Relaxed point defects in AlCaPrO4 (Cmcm)

Each is one defect in a periodic cell, named by the atoms that it adds and removes. Nearby atoms may have rearranged, and its site needn't be the most stable one. Unless it was free, the lattice is the bulk crystal's, which may come from another functional.

O in place of one Al atom (Al11Ca12O49Pr12, charge +1), loosely relaxed in r2SCAN:
84
Lattice="0 0 -10.4587 7.8362 6.0915 -5.2294 7.8362 -6.0915 -5.2294" pbc="T T T"
O 10.568 -1.035 -17.063
O 13.095 1.078 -17.05
Al 10.503 -3.071 -17.031
Ca 13.098 -1.297 -17.026
Pr 10.447 1.326 -17.016
O 9.167 -2.856 -15.745
O 9.144 3.022 -15.698
O 11.741 3 -15.673
O 7.83 -5.232 -14.423
Pr 10.563 -1.372 -14.392
O 13.055 -1.043 -14.384
O 10.384 0.986 -14.401
Ca 13.11 1.299 -14.374
Ca 7.836 1.398 -14.389
Al 10.441 3.046 -14.382
Pr 7.837 4.708 -14.395
O 7.854 -2.433 -14.259
O 7.852 -1.072 -14.183
O 6.476 -3.072 -13.092
O 9.203 -3.091 -13.107
O 6.531 3.012 -13.07
O 9.143 3.01 -13.069
O 11.737 2.972 -13.089
Pr 7.835 -4.739 -11.894
O 10.47 -1.056 -11.755
O 7.836 1.01 -11.763
Pr 5.24 1.311 -11.761
Pr 10.436 1.315 -11.755
Al 7.837 3.018 -11.76
O 7.835 5.052 -11.78
Al 5.177 -3.045 -11.723
Al 10.497 -3.04 -11.721
Ca 2.559 -1.287 -11.746
Ca 13.116 -1.288 -11.741
O 5.195 -1.054 -11.747
O 2.571 1.066 -11.706
O 13.095 1.06 -11.713
Ca 7.829 -1.307 -11.596
O 6.523 -3.042 -10.466
O 9.145 -3.037 -10.47
O 3.941 3.028 -10.464
O 6.536 3.038 -10.464
O 9.135 3.039 -10.462
O 11.729 3.028 -10.466
O 7.839 -5.042 -9.175
Al 7.835 -3.074 -9.156
O 7.838 -1.049 -9.152
O 5.246 1.03 -9.155
O 10.425 1.026 -9.155
Ca 2.521 1.302 -9.179
Ca 7.839 1.295 -9.154
Ca 13.159 1.307 -9.179
Al 5.249 3.037 -9.155
Al 10.426 3.039 -9.156
Pr 7.838 4.779 -9.153
Pr 5.19 -1.331 -9.141
Pr 10.49 -1.331 -9.146
O 2.631 -1.072 -9.145
O 13.039 -1.072 -9.143
O 6.514 -3.047 -7.853
O 9.158 -3.044 -7.85
O 6.54 3.028 -7.846
O 9.136 3.03 -7.844
O 11.735 3.049 -7.834
O 3.941 3.053 -7.832
Ca 7.831 -1.344 -6.669
Al 5.172 -3.073 -6.57
Ca 2.577 -1.294 -6.566
O 5.1 -1.031 -6.606
O 2.571 1.088 -6.6
Pr 5.224 1.323 -6.553
O 7.836 5.059 -6.556
O 7.835 0.994 -6.498
Al 7.838 3.015 -6.545
Pr 7.831 -4.691 -6.366
O 6.498 -2.858 -5.292
O 3.929 2.996 -5.212
O 6.528 3.024 -5.242
Pr 5.115 -1.376 -3.935
O 2.615 -1.043 -3.926
O 5.3 0.984 -3.941
Ca 2.56 1.296 -3.916
Al 5.233 3.047 -3.925
O 3.936 2.969 -2.631

O in place of one Al atom (Al11Ca12O49Pr12, charge -1), loosely relaxed in r2SCAN:
84
Lattice="0 0 -10.4587 7.8362 6.0915 -5.2294 7.8362 -6.0915 -5.2294" pbc="T T T"
O 13.245 1.121 -17.229
O 10.506 -0.983 -17.053
Pr 10.414 1.354 -17.062
Al 10.48 -3.128 -17.024
Ca 13.063 -1.299 -17.013
O 9.236 -3.063 -15.759
O 11.762 2.919 -15.723
O 9.152 3.007 -15.708
O 7.852 -0.722 -14.697
Pr 10.209 -1.33 -14.502
O 13.082 -1.018 -14.453
O 8.068 -5.352 -14.41
O 10.439 1.043 -14.353
Ca 7.838 1.387 -14.381
Al 10.473 3.025 -14.401
Pr 7.857 4.652 -14.405
Ca 13.06 1.268 -14.327
O 7.658 -3.261 -13.569
O 11.62 -3.002 -13.135
O 11.777 3.019 -13.109
O 8.95 -2.848 -13.042
O 6.516 3.042 -13.049
O 9.171 3.051 -13.047
O 6.634 -2.457 -12.912
Ca 2.658 -1.294 -11.753
Ca 13.044 -1.3 -11.766
O 2.687 1.004 -11.811
O 12.953 0.981 -11.813
Pr 5.228 1.319 -11.751
Pr 10.425 1.317 -11.77
Pr 7.881 -4.859 -11.746
Al 5.229 -3.059 -11.735
Al 10.463 -3.08 -11.71
O 10.36 -1.081 -11.72
O 7.832 1.056 -11.745
Al 7.834 3.019 -11.734
O 7.847 5.016 -11.713
O 5.17 -1.05 -11.635
Ca 7.904 -1.199 -11.519
O 3.961 3.052 -10.518
O 11.678 3.06 -10.54
O 6.53 -3.094 -10.428
O 9.151 -3.094 -10.443
O 6.532 3.028 -10.437
O 9.121 3.016 -10.427
O 7.845 -5.073 -9.184
O 2.699 -1.111 -9.208
O 13.052 -1.071 -9.202
O 7.855 -1.047 -9.16
Ca 2.561 1.273 -9.206
Ca 13.021 1.27 -9.215
Al 10.475 3.149 -9.179
Al 5.176 3.154 -9.18
Al 7.838 -3.101 -9.122
Pr 10.45 -1.352 -9.119
Pr 5.231 -1.347 -9.127
O 5.214 1.035 -9.119
O 10.482 1.024 -9.133
Ca 7.821 1.326 -9.119
Pr 7.831 4.776 -9.129
O 9.163 -3.077 -7.861
O 6.54 -3.085 -7.822
O 6.471 3.105 -7.845
O 9.182 3.111 -7.847
O 7.848 1.095 -6.708
Al 5.194 -3.163 -6.558
Ca 2.629 -1.313 -6.556
O 5.209 -0.995 -6.58
O 2.573 1.075 -6.637
Pr 5.23 1.35 -6.599
Al 7.831 3.035 -6.563
Ca 7.828 -1.345 -6.466
O 7.815 5.039 -6.529
Pr 7.857 -4.688 -6.312
O 3.934 3.024 -5.254
O 6.524 2.989 -5.25
O 6.383 -3.147 -5.234
Pr 5.37 -1.305 -4.082
O 2.605 -1.025 -3.99
O 5.195 1.055 -3.912
Ca 2.625 1.268 -3.875
Al 5.223 3.045 -3.934
O 4.019 -3.006 -2.686
O 3.921 3.047 -2.64

O in place of one Al atom (Al11Ca12O49Pr12, charge -3), loosely relaxed in r2SCAN:
84
Lattice="0 0 -10.4587 7.8362 6.0915 -5.2294 7.8362 -6.0915 -5.2294" pbc="T T T"
O 11.705 3.05 -18.229
O 10.443 -1.009 -17.077
Al 10.496 -3.038 -17.006
Ca 13.077 -1.296 -16.951
O 12.982 1.006 -16.962
Pr 10.431 1.336 -16.966
O 9.184 -3.008 -15.802
O 11.784 -2.99 -15.688
O 9.17 3.048 -15.694
O 11.767 3.031 -15.648
Pr 10.117 -1.413 -14.358
O 13.181 -1.034 -14.386
O 10.449 1.035 -14.397
Ca 13.034 1.235 -14.372
Ca 7.822 1.399 -14.385
Al 10.477 3.049 -14.356
O 8.072 -5.328 -14.304
Pr 7.87 4.683 -14.347
O 7.855 -0.722 -14.115
O 11.783 -2.993 -13.058
O 9.155 3.006 -13.058
O 3.943 3.054 -13.057
O 6.431 -3.054 -12.985
O 9.217 -3.058 -13.005
O 6.536 3.009 -13.039
O 11.76 3.017 -13.038
Pr 7.868 -4.675 -11.976
Ca 7.819 -1.357 -11.859
O 12.858 0.914 -11.917
Ca 13.046 -1.307 -11.796
Pr 10.42 1.302 -11.751
O 7.827 5.048 -11.768
Al 5.216 -3.112 -11.695
Al 10.462 -3.06 -11.738
Ca 2.659 -1.316 -11.723
O 5.198 -1.004 -11.686
O 10.42 -1.032 -11.698
O 2.692 1.017 -11.746
Pr 5.24 1.35 -11.697
Al 7.856 3.032 -11.731
O 7.841 1.07 -11.611
O 9.189 3.096 -10.456
O 6.518 -3.095 -10.4
O 9.133 -3.041 -10.449
O 11.757 -3.008 -10.433
O 6.556 3.076 -10.437
Pr 10.43 -1.343 -9.165
O 5.261 1.065 -9.176
Ca 7.828 1.31 -9.157
Pr 7.863 4.791 -9.167
O 7.928 -5.075 -9.14
Al 7.842 -3.119 -9.148
Pr 5.244 -1.329 -9.086
O 2.66 -1.082 -9.13
O 7.828 -1.059 -9.065
O 13.067 -1.047 -9.098
O 10.445 1.029 -9.134
Ca 2.508 1.352 -9.135
Al 10.474 3.108 -9.139
Al 5.224 3.152 -9.145
Ca 12.991 1.275 -8.955
O 9.205 -3.084 -7.894
O 9.139 3.043 -7.86
O 6.553 -3.186 -7.807
O 6.551 3.058 -7.846
O 5.051 -0.841 -6.757
Ca 7.972 -1.281 -6.664
Pr 5.212 1.378 -6.556
Pr 8.04 -4.782 -6.472
Al 5.221 -3.315 -6.531
Ca 2.715 -1.274 -6.541
O 2.657 1.059 -6.478
O 7.865 1.062 -6.534
Al 7.848 3.046 -6.547
O 7.881 5.033 -6.547
O 6.433 -2.338 -5.476
O 3.972 -3.083 -5.185
O 6.53 3.064 -5.23
O 6.512 -3.748 -5.13
Ca 2.638 1.282 -3.963
O 2.653 -1.041 -3.89
O 5.205 1.069 -3.912
Al 5.229 3.078 -3.9
Pr 5.328 -1.319 -3.77

O in place of one Al atom (Al11Ca12O49Pr12, charge -5), relaxed in r2SCAN:
84
Lattice="0 0 -10.4587 7.8362 6.0915 -5.2294 7.8362 -6.0915 -5.2294" pbc="T T T"
O 11.692 3.083 -18.245
O 10.76 -1.161 -17.316
Al 10.507 -3.072 -17.04
Ca 13.054 -1.32 -17.004
Pr 10.382 1.159 -16.994
O 12.943 0.963 -16.933
O 9.235 -3.027 -15.78
O 8.986 -0.069 -15.758
O 9.128 2.904 -15.696
O 11.735 2.98 -15.629
O 7.814 -5.323 -14.393
O 13.061 -1.015 -14.425
Ca 7.834 1.259 -14.379
Pr 7.84 4.629 -14.394
Pr 10.031 -1.372 -14.313
Ca 13.019 1.238 -14.331
Al 10.451 2.977 -14.335
O 10.652 1.07 -14.095
O 7.606 -0.802 -13.747
O 6.391 -3.207 -12.979
O 9.171 -3.134 -12.985
O 6.514 2.977 -13.048
O 9.124 2.996 -13.046
Pr 7.817 -4.722 -11.947
Al 10.455 -3.153 -11.758
Ca 13.012 -1.317 -11.76
O 7.823 5.025 -11.785
Al 5.149 -3.203 -11.713
Ca 2.595 -1.351 -11.725
Ca 7.792 -1.404 -11.682
O 10.447 -1.055 -11.695
O 2.634 0.972 -11.724
O 13.008 1.007 -11.722
Pr 5.245 1.285 -11.718
Pr 10.445 1.313 -11.715
Al 7.832 3.002 -11.726
O 5.187 -1.06 -11.637
O 7.845 1.071 -11.577
O 3.976 3.01 -10.505
O 6.506 -3.137 -10.427
O 9.151 -3.14 -10.43
O 11.743 3.018 -10.411
O 6.535 3.068 -10.425
O 9.16 3.091 -10.447
Pr 10.46 -1.396 -9.177
O 2.565 -1.098 -9.184
O 7.816 -1.119 -9.151
O 13.048 -1.118 -9.161
O 5.25 0.979 -9.172
Ca 7.811 1.279 -9.182
Ca 13.176 1.32 -9.163
Ca 2.487 1.362 -9.186
Al 5.177 3.196 -9.16
O 7.842 -5.088 -9.121
Al 7.827 -3.149 -9.139
Pr 5.222 -1.384 -9.148
O 10.399 0.991 -9.127
Al 10.451 3.118 -9.112
Pr 7.831 4.786 -9.136
O 6.497 -3.124 -7.856
O 9.146 -3.103 -7.861
O 3.907 3.003 -7.861
O 9.104 3.048 -7.859
O 3.894 -2.954 -7.773
O 6.456 3.231 -7.842
O 7.548 1.118 -6.92
Ca 7.799 -1.34 -6.588
O 5.227 -1.045 -6.57
Pr 5.22 1.295 -6.606
Al 7.795 2.981 -6.593
Al 5.205 -3.059 -6.516
Ca 2.619 -1.322 -6.499
O 2.639 0.967 -6.518
O 7.876 5.041 -6.476
Pr 7.857 -4.675 -6.327
O 6.493 -3.024 -5.284
O 3.932 3.008 -5.259
O 6.526 2.995 -5.248
O 5.254 0.983 -4.008
O 2.54 -1.045 -3.906
Ca 2.605 1.229 -3.918
Al 5.227 2.954 -3.94
Pr 5.494 -1.452 -3.822
O 3.923 2.822 -2.684

O in place of one Al atom (Al11Ca12O49Pr12, charge -2, atomic moments summing to 0.9 μB), loosely relaxed in r2SCAN:
84
Lattice="0 0 -10.4587 7.8362 6.0915 -5.2294 7.8362 -6.0915 -5.2294" pbc="T T T"
O 11.689 3.056 -18.225
O 10.434 -1.011 -17.069
Al 10.492 -3.042 -17.02
O 12.982 1.006 -16.962
Pr 10.416 1.328 -16.96
Ca 13.068 -1.299 -16.949
O 9.186 -3.043 -15.812
O 11.784 -3.004 -15.687
O 9.151 3.045 -15.698
O 11.751 3.032 -15.652
Pr 10.133 -1.424 -14.379
O 13.156 -1.029 -14.366
O 10.441 1.033 -14.379
Ca 13.054 1.256 -14.359
Ca 7.825 1.391 -14.378
Al 10.455 3.062 -14.369
Pr 7.846 4.691 -14.368
O 8.042 -5.314 -14.305
O 7.821 -0.75 -14.202
O 11.785 -3.017 -13.055
O 6.537 3.026 -13.051
O 9.146 3.032 -13.066
O 11.734 3.041 -13.062
O 3.948 3.068 -13.061
O 9.215 -3.055 -13.013
O 6.422 -3.044 -12.982
Pr 7.858 -4.663 -11.964
Ca 7.828 -1.36 -11.897
Ca 13.048 -1.276 -11.789
O 2.688 1.015 -11.787
O 12.978 1.05 -11.828
Pr 10.442 1.318 -11.76
O 7.843 5.056 -11.768
Al 5.199 -3.124 -11.699
Al 10.471 -3.075 -11.75
Ca 2.643 -1.313 -11.729
O 5.192 -0.992 -11.692
O 10.462 -1.013 -11.717
O 7.852 1.065 -11.664
Pr 5.234 1.367 -11.713
Al 7.853 3.025 -11.74
O 9.128 -3.048 -10.466
O 9.203 3.085 -10.475
O 6.499 -3.082 -10.388
O 11.757 -3.03 -10.443
O 6.555 3.069 -10.435
Al 7.841 -3.079 -9.152
Pr 10.433 -1.344 -9.178
O 5.255 1.039 -9.155
O 10.46 1.038 -9.151
Ca 7.83 1.305 -9.166
Ca 2.495 1.361 -9.152
Pr 7.851 4.783 -9.17
O 7.874 -5.062 -9.119
Pr 5.236 -1.328 -9.135
O 2.644 -1.064 -9.147
O 7.838 -1.056 -9.092
O 13.068 -1.052 -9.128
Al 5.22 3.147 -9.134
Al 10.469 3.11 -9.14
Ca 12.928 1.249 -8.95
O 9.207 -3.078 -7.912
O 9.128 3.032 -7.871
O 6.576 -3.081 -7.761
O 6.535 3.049 -7.842
Al 5.18 -3.081 -6.578
Ca 7.95 -1.296 -6.631
O 5.155 -1.016 -6.631
O 7.849 1.051 -6.551
Pr 5.226 1.335 -6.551
Al 7.838 3.03 -6.56
Pr 8.037 -4.803 -6.548
Ca 2.642 -1.269 -6.538
O 2.684 1.035 -6.496
O 7.873 5.026 -6.55
O 6.583 -2.515 -5.266
O 4.016 -3.046 -5.164
O 6.523 3.045 -5.24
O 6.649 -3.834 -4.965
Ca 2.64 1.289 -3.961
O 2.628 -1.039 -3.895
O 5.198 1.068 -3.908
Al 5.224 3.074 -3.911
Pr 5.29 -1.302 -3.748

O in place of one Al atom (Al11Ca12O49Pr12, charge -4, atomic moments summing to 0.9 μB), loosely relaxed in r2SCAN:
84
Lattice="0 0 -10.4587 7.8362 6.0915 -5.2294 7.8362 -6.0915 -5.2294" pbc="T T T"
O 11.704 3.067 -18.251
O 10.711 -1.133 -17.241
Al 10.504 -3.071 -17.033
Ca 13.05 -1.321 -16.997
Pr 10.426 1.206 -17.016
O 12.954 0.967 -16.931
O 8.753 0.077 -15.882
O 9.212 -3.004 -15.801
O 9.134 2.929 -15.692
O 11.736 2.98 -15.639
O 7.827 -5.33 -14.402
O 13.139 -1.034 -14.369
Pr 7.842 4.638 -14.372
Pr 9.943 -1.37 -14.342
Ca 13.016 1.222 -14.342
Ca 7.793 1.317 -14.278
Al 10.443 2.979 -14.347
O 10.588 1.034 -14.182
O 7.678 -0.804 -13.76
O 11.748 -3.045 -13.085
O 6.404 -3.195 -12.979
O 9.192 -3.134 -12.992
O 6.505 2.991 -13.031
O 9.125 2.988 -13.043
Pr 7.831 -4.716 -11.948
Al 10.463 -3.118 -11.756
Ca 13.022 -1.32 -11.78
O 7.835 5.026 -11.778
Al 5.165 -3.185 -11.715
Ca 7.79 -1.398 -11.658
Ca 2.617 -1.341 -11.73
O 10.433 -1.062 -11.692
O 2.622 0.984 -11.705
O 13.001 0.997 -11.72
Pr 5.231 1.288 -11.713
Pr 10.441 1.3 -11.723
Al 7.832 3.015 -11.716
O 5.193 -1.062 -11.648
O 7.834 1.07 -11.587
O 3.968 3.023 -10.491
O 6.51 -3.139 -10.431
O 9.157 -3.132 -10.433
O 11.743 3.022 -10.42
O 6.534 3.06 -10.421
O 9.16 3.08 -10.442
Pr 10.461 -1.388 -9.154
O 2.578 -1.101 -9.167
O 5.238 0.976 -9.158
Ca 7.823 1.283 -9.202
Ca 13.18 1.314 -9.164
Ca 2.498 1.354 -9.175
O 7.863 -5.096 -9.136
Al 7.829 -3.172 -9.15
Pr 5.21 -1.384 -9.141
O 7.808 -1.119 -9.148
O 13.05 -1.114 -9.145
O 10.399 0.991 -9.128
Al 10.458 3.128 -9.117
Al 5.185 3.175 -9.15
Pr 7.835 4.781 -9.132
O 6.489 -3.153 -7.87
O 9.147 -3.105 -7.866
O 3.887 -3.006 -7.788
O 6.49 3.096 -7.832
O 9.123 3.059 -7.844
O 7.653 1.09 -6.872
Ca 7.764 -1.441 -6.672
O 5.229 -1.051 -6.59
Pr 5.196 1.297 -6.583
Al 7.821 3.031 -6.561
Al 5.193 -3.096 -6.528
Ca 2.625 -1.323 -6.506
O 2.675 0.98 -6.519
O 7.842 5.021 -6.492
Pr 7.857 -4.701 -6.337
O 6.487 -3.036 -5.307
O 3.936 3.014 -5.25
O 6.535 2.982 -5.234
O 5.263 0.985 -3.983
O 2.569 -1.043 -3.908
Ca 2.607 1.229 -3.919
Al 5.226 2.977 -3.93
Pr 5.51 -1.458 -3.835
O 3.919 2.852 -2.672

Ca in place of one O atom (Al12Ca13O47Pr12, charge +2), loosely relaxed in r2SCAN:
84
Lattice="0 0 -10.4587 7.8362 6.0915 -5.2294 7.8362 -6.0915 -5.2294" pbc="T T T"
Al 10.517 -2.996 -17.028
Ca 13.084 -1.263 -16.969
O 10.449 -1.009 -16.996
O 13.042 1.103 -16.92
Pr 10.407 1.375 -16.933
O 9.137 -3.026 -15.738
O 9.152 3.076 -15.633
O 7.773 -1.085 -14.477
Al 7.813 -2.979 -14.413
Pr 10.42 -1.343 -14.444
O 13.032 -1.065 -14.439
O 10.446 1.037 -14.385
Ca 7.833 1.271 -14.382
Ca 13.07 1.297 -14.396
Al 10.52 3.027 -14.337
Pr 8.095 4.642 -14.138
O 9.109 -3.12 -13.132
O 6.514 -3.028 -13.069
O 6.588 3.048 -13.085
O 3.966 3.074 -13.097
O 3.873 -2.967 -12.997
O 9.225 2.996 -12.992
Ca 12.778 -1.444 -12.149
O 10.413 -1.06 -11.87
O 12.947 0.926 -11.921
Al 10.416 -3.107 -11.795
Ca 2.621 -1.271 -11.757
Ca 7.833 -1.288 -11.768
O 5.227 -1.011 -11.765
O 7.856 1.021 -11.787
O 2.671 1.08 -11.829
Pr 5.235 1.343 -11.8
Pr 7.821 -4.747 -11.719
Al 5.225 -2.973 -11.705
Pr 10.468 1.31 -11.74
Al 7.854 2.937 -11.717
O 7.886 5.043 -11.715
O 9.131 -2.984 -10.5
O 11.777 -2.97 -10.498
Ca 14.225 -0.029 -10.456
O 3.933 3.043 -10.489
O 6.542 3.009 -10.459
O 3.929 -3.004 -10.418
O 6.533 -2.973 -10.429
O 9.148 3.017 -10.421
O 11.789 3.007 -10.41
O 7.872 -5.024 -9.193
Al 7.854 -2.926 -9.175
Pr 10.462 -1.295 -9.167
Ca 2.663 1.298 -9.165
Al 5.228 3.01 -9.197
Pr 7.844 4.761 -9.174
Pr 5.234 -1.319 -9.086
O 7.854 -0.999 -9.099
O 5.232 1.039 -9.142
O 10.447 1.067 -9.079
Ca 7.841 1.322 -9.11
Al 10.429 3.103 -9.122
O 2.658 -1.055 -9.05
O 12.96 -0.917 -8.965
Ca 12.828 1.473 -8.773
O 9.233 -2.987 -7.92
O 3.864 2.984 -7.914
O 3.971 -3.055 -7.803
O 6.597 -3.031 -7.797
O 6.501 3.079 -7.834
O 9.123 3.069 -7.813
Pr 8.121 -4.655 -6.75
Ca 7.837 -1.225 -6.558
O 7.939 5.14 -6.604
Al 5.264 -3.184 -6.511
Ca 2.677 -1.298 -6.459
O 5.311 -1.051 -6.452
O 2.635 1.054 -6.475
Pr 5.253 1.352 -6.502
Al 7.825 3.129 -6.507
O 7.776 1.132 -6.431
O 6.526 -3.431 -5.184
O 6.515 3.412 -5.233
O 2.634 -1.033 -3.95
O 5.289 1.087 -3.987
Ca 2.679 1.33 -3.999
Pr 5.217 -1.304 -3.939
Al 5.252 3.187 -3.924

Ca in place of one O atom (Al12Ca13O47Pr12, charge +4), relaxed in r2SCAN:
84
Lattice="0 0 -10.4587 7.8362 6.0915 -5.2294 7.8362 -6.0915 -5.2294" pbc="T T T"
O 10.58 -1.086 -17.115
Al 10.471 -3.056 -16.988
Ca 13.061 -1.275 -16.962
O 13.148 1.047 -17.025
Pr 10.37 1.273 -16.927
O 9.068 -2.688 -15.655
O 9.132 3.155 -15.654
O 11.717 2.886 -15.636
Ca 7.835 -0.549 -15.037
O 7.835 -5.018 -14.444
Al 7.834 -3.255 -14.374
O 9.819 0.664 -14.414
Ca 13.156 1.329 -14.38
Al 10.453 3.247 -14.365
Pr 7.834 4.874 -14.352
Pr 10.739 -1.438 -14.304
O 13.094 -1.045 -14.3
Ca 7.835 1.831 -14.242
O 6.552 -2.892 -13.113
O 9.112 -2.882 -13.112
O 11.723 2.856 -13.106
O 6.507 3.184 -13.041
O 9.162 3.184 -13.041
Al 5.187 -3.13 -11.756
Al 10.482 -3.128 -11.756
Ca 2.59 -1.261 -11.755
Ca 13.082 -1.26 -11.754
O 7.835 1.051 -11.836
Pr 5.297 1.304 -11.787
Pr 10.373 1.304 -11.787
Pr 7.835 -4.767 -11.738
O 5.076 -1.083 -11.729
O 10.596 -1.083 -11.728
Al 7.835 3.133 -11.72
O 7.834 5.086 -11.725
Ca 7.834 -1.336 -11.586
O 2.479 1.104 -11.626
O 13.195 1.106 -11.623
O 6.52 -3.048 -10.481
O 9.149 -3.048 -10.481
O 3.959 2.997 -10.453
O 11.712 2.997 -10.452
O 6.548 3.044 -10.435
O 9.122 3.044 -10.435
O 7.834 -5.049 -9.18
Al 7.835 -3.096 -9.208
Pr 5.193 -1.342 -9.179
Pr 10.474 -1.342 -9.179
O 7.834 -1.059 -9.231
O 2.686 -1.012 -9.15
O 12.982 -1.012 -9.15
O 5.299 1 -9.189
O 10.371 1.001 -9.189
Ca 2.736 1.26 -9.151
Ca 7.835 1.308 -9.197
Ca 12.931 1.259 -9.149
Al 5.29 2.943 -9.123
Al 10.379 2.944 -9.122
Pr 7.834 4.75 -9.132
O 6.52 -3.068 -7.876
O 9.15 -3.07 -7.877
O 3.976 2.923 -7.809
O 11.692 2.923 -7.807
O 6.564 2.955 -7.798
O 9.105 2.956 -7.798
Ca 7.837 -1.414 -7.034
O 5.086 -1.085 -6.657
Pr 7.836 -4.758 -6.577
O 2.52 1.048 -6.571
O 7.835 5.084 -6.576
Al 5.199 -3.054 -6.53
Ca 2.608 -1.274 -6.504
Pr 5.3 1.275 -6.468
Al 7.835 3.172 -6.513
O 7.835 0.809 -6.308
O 6.604 -2.678 -5.195
O 3.952 2.885 -5.178
O 6.538 3.154 -5.195
O 5.855 0.66 -3.956
Ca 2.513 1.33 -3.921
Al 5.217 3.247 -3.907
Pr 4.928 -1.437 -3.84
O 2.573 -1.044 -3.843
O 3.947 2.858 -2.647

Ca in place of one O atom (Al12Ca13O47Pr12, charge -2), loosely relaxed in r2SCAN:
84
Lattice="0 0 -10.4587 7.8362 6.0915 -5.2294 7.8362 -6.0915 -5.2294" pbc="T T T"
Al 10.522 -2.97 -17.037
Ca 13.123 -1.238 -17.016
O 10.472 -1.01 -16.995
O 12.973 1.096 -16.883
Pr 10.375 1.358 -16.928
O 9.156 -2.999 -15.754
O 11.771 -3.031 -15.72
O 9.168 3.128 -15.676
O 7.779 -1.09 -14.468
Al 7.836 -3.052 -14.402
Pr 10.426 -1.325 -14.414
O 13.049 -1.058 -14.407
O 10.438 1.049 -14.38
Ca 7.79 1.334 -14.415
Ca 13.071 1.296 -14.397
Al 10.499 3.068 -14.341
Pr 8.129 4.824 -14.078
O 6.501 -3.019 -13.052
O 9.13 -3.044 -13.114
O 6.544 3.104 -13.073
O 3.86 -2.969 -12.987
O 9.214 3.016 -13.012
Ca 12.91 -1.399 -12.014
O 12.946 0.958 -11.893
O 2.723 1.075 -11.872
Pr 7.805 -4.802 -11.768
Al 10.426 -3.105 -11.793
Ca 7.818 -1.293 -11.78
O 10.447 -1.036 -11.832
O 7.836 1.035 -11.818
Pr 5.235 1.329 -11.818
Pr 10.46 1.314 -11.754
Al 5.213 -2.985 -11.691
Ca 2.618 -1.25 -11.701
O 5.228 -1.02 -11.741
Al 7.849 2.981 -11.737
O 7.917 5.006 -11.642
O 9.134 -2.966 -10.503
O 11.759 -3.038 -10.498
O 6.538 3.012 -10.462
O 3.927 -2.997 -10.403
O 6.519 -3 -10.421
O 9.151 2.978 -10.429
O 11.79 2.992 -10.402
Ca 14.408 0.21 -10.272
O 7.899 -5.027 -9.21
Al 7.852 -2.964 -9.186
Pr 10.437 -1.279 -9.187
O 12.834 -0.98 -9.205
O 5.225 1.044 -9.173
Ca 2.652 1.269 -9.186
Al 5.223 3.031 -9.19
Pr 7.841 4.777 -9.177
Pr 5.241 -1.292 -9.065
O 7.83 -1.006 -9.131
O 10.417 1.073 -9.059
Ca 7.82 1.315 -9.105
Al 10.424 3.1 -9.123
O 2.734 -1.051 -9.026
Ca 12.798 1.405 -8.73
O 9.232 -2.981 -7.924
O 11.8 -2.989 -7.876
O 3.885 3.021 -7.894
O 6.495 3 -7.85
O 3.964 -3.065 -7.796
O 6.598 -3.049 -7.795
O 9.115 3.079 -7.825
Pr 8.179 -4.727 -6.779
O 7.711 5.068 -6.738
Al 5.27 -3.22 -6.506
Ca 2.695 -1.268 -6.458
Ca 7.834 -1.253 -6.543
O 2.633 1.051 -6.498
O 7.832 1.078 -6.47
Pr 5.24 1.311 -6.514
Al 7.808 3.147 -6.516
O 5.321 -1.067 -6.437
O 6.538 -3.421 -5.178
O 6.521 3.185 -5.233
O 2.626 -1.04 -3.957
Ca 2.696 1.303 -4.009
Al 5.246 3.215 -3.951
Pr 5.225 -1.307 -3.925
O 5.268 1.041 -3.944

Ca in place of one O atom (Al12Ca13O47Pr12, charge +3, atomic moments summing to 0.4 μB), loosely relaxed in r2SCAN:
84
Lattice="0 0 -10.4587 7.8362 6.0915 -5.2294 7.8362 -6.0915 -5.2294" pbc="T T T"
O 11.813 -2.995 -18.323
Al 10.52 -2.989 -17.031
Ca 13.083 -1.261 -16.965
O 10.434 -1.009 -16.988
O 13.046 1.109 -16.913
Pr 10.394 1.379 -16.922
O 9.122 -3.053 -15.744
O 9.142 3.073 -15.619
O 7.757 -1.082 -14.492
Al 7.806 -2.918 -14.421
Pr 10.431 -1.342 -14.448
O 13.028 -1.069 -14.441
O 10.451 1.04 -14.38
Ca 7.832 1.266 -14.385
Ca 13.052 1.293 -14.395
Al 10.524 3.027 -14.33
Pr 8.089 4.623 -14.143
O 9.094 -3.207 -13.166
O 6.515 -3.055 -13.081
O 6.602 3.044 -13.097
O 3.86 -2.962 -12.982
O 9.221 2.999 -12.996
Ca 12.772 -1.461 -12.147
O 10.386 -1.073 -11.898
O 12.923 0.91 -11.947
Al 10.408 -3.115 -11.806
Ca 7.824 -1.275 -11.754
O 5.243 -1.011 -11.771
O 7.858 1.023 -11.784
O 2.68 1.084 -11.832
Pr 5.237 1.346 -11.804
Pr 7.813 -4.735 -11.675
Al 5.221 -2.971 -11.702
Ca 2.622 -1.273 -11.746
Pr 10.461 1.305 -11.743
Al 7.856 2.927 -11.718
O 7.876 5.063 -11.734
O 9.12 -2.981 -10.513
O 11.773 -2.955 -10.501
Ca 14.2 0.018 -10.484
O 3.931 3.042 -10.488
O 6.546 3.014 -10.464
O 3.926 -2.991 -10.411
O 6.528 -2.973 -10.42
O 9.155 3.033 -10.429
O 11.815 2.995 -10.391
O 7.878 -5.021 -9.207
Al 7.854 -2.896 -9.176
Pr 10.468 -1.291 -9.174
Ca 2.723 1.307 -9.172
Al 5.233 3.015 -9.199
Pr 7.844 4.756 -9.181
Pr 5.232 -1.323 -9.076
O 7.85 -0.991 -9.101
O 5.227 1.039 -9.139
O 10.435 1.074 -9.075
Ca 7.843 1.326 -9.111
Al 10.425 3.11 -9.118
O 2.631 -1.035 -9.049
O 12.989 -0.896 -8.966
Ca 12.777 1.472 -8.753
O 9.249 -2.979 -7.942
O 3.863 2.981 -7.916
O 3.972 -3.041 -7.788
O 6.612 -3.034 -7.776
O 6.501 3.086 -7.834
O 9.117 3.083 -7.811
Pr 8.152 -4.662 -6.81
Ca 7.851 -1.206 -6.577
O 7.943 5.154 -6.578
Al 5.277 -3.2 -6.494
Ca 2.679 -1.298 -6.454
O 2.65 1.052 -6.464
Pr 5.257 1.343 -6.497
Al 7.821 3.128 -6.504
O 5.348 -1.076 -6.417
O 7.777 1.138 -6.434
O 6.509 3.422 -5.239
O 6.567 -3.616 -5.147
O 5.282 1.098 -3.986
Ca 2.703 1.337 -4.01
Pr 5.183 -1.286 -3.918
O 2.642 -1.028 -3.95
Al 5.253 3.185 -3.928
